Relaxed structures: Sr2CaP2O8

In Sr2CaP2O8, one P atom in 8 was replaced by Ge, As or Sn. All runs used one cell of 52 atoms, in which the atoms and the lattice relaxed.

Sr2CaP2O8 (R-3m), relaxed in vdW-DF3-opt1 (Quantum ESPRESSO):
{"group": "R-3m", "cell": {"a": 5.328, "c": 19.455}, "sites": [["Ca", "3a", 0, 0, 0], ["O", "6c", 0, 0, 0.3251], ["O", "18h", 0.0144, 0.5072, 0.2359], ["P", "6c", 0, 0, 0.4038], ["Sr", "6c", 0, 0, 0.2045]]}

Ge substituting for P in Sr2CaP2O8 (R-3m), 1 in 8, spin-polarized, relaxed in r2SCAN (our DFT code):
{"group": "R3m", "cell": {"a": 10.782, "c": 19.542}, "sites": [["Ca", "3a", 0, 0, 0.9997], ["Ca", "9b", 0.167, 0.3339, 0.3349], ["Ge", "3a", 0, 0, 0.4076], ["O", "3a", 0, 0, 0.3183], ["O", "3a", 0, 0, 0.6747], ["O", "9b", 0.0016, 0.5008, 0.3258], ["O", "9b", 0.0885, 0.1771, 0.905], ["O", "9b", 0.0888, 0.1776, 0.4338], ["O", "9b", 0.1566, 0.0783, 0.5705], ["O", "9b", 0.1708, 0.3416, 0.007], ["O", "9b", 0.1764, 0.0882, 0.0955], ["O", "18c", 0.0107, 0.2542, 0.7638], ["O", "18c", 0.088, 0.4116, 0.9016], ["P", "3a", 0, 0, 0.5967], ["P", "9b", 0.0007, 0.5004, 0.4036], ["P", "9b", 0.1679, 0.3358, 0.9289], ["Sr", "3a", 0, 0, 0.1994], ["Sr", "3a", 0, 0, 0.7954], ["Sr", "9b", 0.1676, 0.3353, 0.5382], ["Sr", "9b", 0.1683, 0.3366, 0.1286]]}

Ge substituting for P in Sr2CaP2O8 (R-3m), 1 in 8, spin-polarized, relaxed in PBEsol (our DFT code):
{"group": "R3m", "cell": {"a": 10.741, "c": 19.462}, "sites": [["Ca", "3a", 0, 0, 0.4997], ["Ca", "9b", 0.0021, 0.5011, 0.5016], ["Ge", "3a", 0, 0, 0.9073], ["O", "3a", 0, 0, 0.1753], ["O", "3a", 0, 0, 0.8176], ["O", "9b", 0.0005, 0.5002, 0.8252], ["O", "9b", 0.0877, 0.1755, 0.4045], ["O", "9b", 0.0895, 0.1789, 0.9344], ["O", "9b", 0.1581, 0.079, 0.0703], ["O", "9b", 0.1707, 0.3414, 0.5075], ["O", "9b", 0.175, 0.0875, 0.5961], ["O", "18c", 0.0093, 0.2534, 0.264], ["O", "18c", 0.087, 0.4119, 0.4012], ["P", "3a", 0, 0, 0.0966], ["P", "9b", 0.0005, 0.5002, 0.9038], ["P", "9b", 0.1678, 0.3356, 0.4287], ["Sr", "3a", 0, 0, 0.2953], ["Sr", "3a", 0, 0, 0.6999], ["Sr", "9b", 0.1677, 0.3354, 0.0382], ["Sr", "9b", 0.1685, 0.337, 0.6286]]}

As substituting for P in Sr2CaP2O8 (R-3m), 1 in 8, relaxed in r2SCAN (our DFT code):
{"group": "R3m", "cell": {"a": 10.748, "c": 19.553}, "sites": [["As", "3a", 0, 0, 0.9037], ["Ca", "3a", 0, 0, 0.4997], ["Ca", "9b", 0.1693, 0.3386, 0.8329], ["O", "3a", 0, 0, 0.1737], ["O", "3a", 0, 0, 0.8192], ["O", "9b", 0.0028, 0.5014, 0.8261], ["O", "9b", 0.0857, 0.1713, 0.9322], ["O", "9b", 0.0881, 0.1763, 0.4045], ["O", "9b", 0.1569, 0.0785, 0.0693], ["O", "9b", 0.1686, 0.3371, 0.5077], ["O", "9b", 0.1766, 0.0883, 0.5962], ["O", "18c", 0.0097, 0.2539, 0.2641], ["O", "18c", 0.0877, 0.4114, 0.4026], ["P", "3a", 0, 0, 0.0958], ["P", "9b", 0.0012, 0.5006, 0.9038], ["P", "9b", 0.1673, 0.3345, 0.4299], ["Sr", "3a", 0, 0, 0.2951], ["Sr", "3a", 0, 0, 0.7018], ["Sr", "9b", 0.0017, 0.5009, 0.2956], ["Sr", "9b", 0.168, 0.3359, 0.0387]]}

As substituting for P in Sr2CaP2O8 (R-3m), 1 in 8, relaxed in PBEsol (our DFT code):
{"group": "R3m", "cell": {"a": 10.707, "c": 19.475}, "sites": [["As", "3a", 0, 0, 0.9038], ["Ca", "3a", 0, 0, 0.4997], ["Ca", "9b", 0.1694, 0.3388, 0.8329], ["O", "3a", 0, 0, 0.1743], ["O", "3a", 0, 0, 0.8185], ["O", "9b", 0.0029, 0.5014, 0.8255], ["O", "9b", 0.0865, 0.1731, 0.9325], ["O", "9b", 0.0874, 0.1749, 0.4042], ["O", "9b", 0.1583, 0.0792, 0.0689], ["O", "9b", 0.1686, 0.3373, 0.5083], ["O", "9b", 0.1752, 0.0876, 0.5965], ["O", "18c", 0.0083, 0.2531, 0.2645], ["O", "18c", 0.0869, 0.412, 0.4023], ["P", "3a", 0, 0, 0.0956], ["P", "9b", 0.0012, 0.5006, 0.904], ["P", "9b", 0.1673, 0.3346, 0.4298], ["Sr", "3a", 0, 0, 0.295], ["Sr", "3a", 0, 0, 0.7018], ["Sr", "9b", 0.0017, 0.5008, 0.2956], ["Sr", "9b", 0.168, 0.3361, 0.0388]]}

As substituting for P in Sr2CaP2O8 (R-3m), 1 in 8, relaxed in vdW-DF3-opt1 (Quantum ESPRESSO):
{"group": "R3m", "cell": {"a": 10.713, "c": 19.501}, "sites": [["As", "3a", 0, 0, 0.4037], ["Ca", "3a", 0, 0, 0.9998], ["Ca", "9b", 0.1697, 0.3394, 0.3328], ["O", "3a", 0, 0, 0.3172], ["O", "3a", 0, 0, 0.6743], ["O", "9b", 0.0038, 0.5019, 0.3254], ["O", "9b", 0.0872, 0.1745, 0.9043], ["O", "9b", 0.0877, 0.1754, 0.4327], ["O", "9b", 0.1587, 0.0793, 0.5687], ["O", "9b", 0.1689, 0.3378, 0.0085], ["O", "9b", 0.1749, 0.0874, 0.0963], ["O", "18c", 0.008, 0.2528, 0.7647], ["O", "18c", 0.0867, 0.4121, 0.9022], ["P", "3a", 0, 0, 0.5956], ["P", "9b", 0.0015, 0.5008, 0.4041], ["P", "9b", 0.1674, 0.3348, 0.9298], ["Sr", "3a", 0, 0, 0.2007], ["Sr", "3a", 0, 0, 0.7955], ["Sr", "9b", 0.0014, 0.5007, 0.796], ["Sr", "9b", 0.1683, 0.3366, 0.5386]]}

Sn substituting for P in Sr2CaP2O8 (R-3m), 1 in 8, spin-polarized, relaxed in r2SCAN (our DFT code):
{"group": "R3m", "cell": {"a": 10.86, "c": 19.595}, "sites": [["Ca", "3a", 0, 0, 0.4993], ["Ca", "9b", 0.1721, 0.3442, 0.8348], ["O", "3a", 0, 0, 0.1739], ["O", "3a", 0, 0, 0.8071], ["O", "9b", 0.0088, 0.5044, 0.8263], ["O", "9b", 0.0894, 0.1788, 0.409], ["O", "9b", 0.0969, 0.1938, 0.9346], ["O", "9b", 0.1555, 0.0777, 0.0695], ["O", "9b", 0.176, 0.352, 0.5077], ["O", "9b", 0.1782, 0.0891, 0.5935], ["O", "18c", 0.0117, 0.2527, 0.2651], ["O", "18c", 0.0877, 0.4105, 0.401], ["P", "3a", 0, 0, 0.0958], ["P", "9b", 0.0032, 0.5016, 0.9038], ["P", "9b", 0.1696, 0.3391, 0.4297], ["Sn", "3a", 0, 0, 0.9044], ["Sr", "3a", 0, 0, 0.295], ["Sr", "3a", 0, 0, 0.6929], ["Sr", "9b", 0.1677, 0.3354, 0.6299], ["Sr", "9b", 0.1694, 0.3389, 0.0394]]}

Sn substituting for P in Sr2CaP2O8 (R-3m), 1 in 8, spin-polarized, relaxed in PBEsol (our DFT code):
{"group": "R3m", "cell": {"a": 10.819, "c": 19.513}, "sites": [["Ca", "3a", 0, 0, 0.9993], ["Ca", "9b", 0.1714, 0.3428, 0.3347], ["O", "3a", 0, 0, 0.3068], ["O", "3a", 0, 0, 0.6744], ["O", "9b", 0.008, 0.504, 0.3257], ["O", "9b", 0.0886, 0.1773, 0.9086], ["O", "9b", 0.0976, 0.1952, 0.435], ["O", "9b", 0.1569, 0.0785, 0.5692], ["O", "9b", 0.176, 0.3521, 0.0082], ["O", "9b", 0.1768, 0.0884, 0.094], ["O", "18c", 0.0103, 0.2517, 0.7654], ["O", "18c", 0.0868, 0.4109, 0.9007], ["P", "3a", 0, 0, 0.5956], ["P", "9b", 0.0031, 0.5015, 0.4039], ["P", "9b", 0.1695, 0.339, 0.9296], ["Sn", "3a", 0, 0, 0.4045], ["Sr", "3a", 0, 0, 0.1934], ["Sr", "3a", 0, 0, 0.7948], ["Sr", "9b", 0.1678, 0.3356, 0.1299], ["Sr", "9b", 0.1696, 0.3392, 0.5395]]}
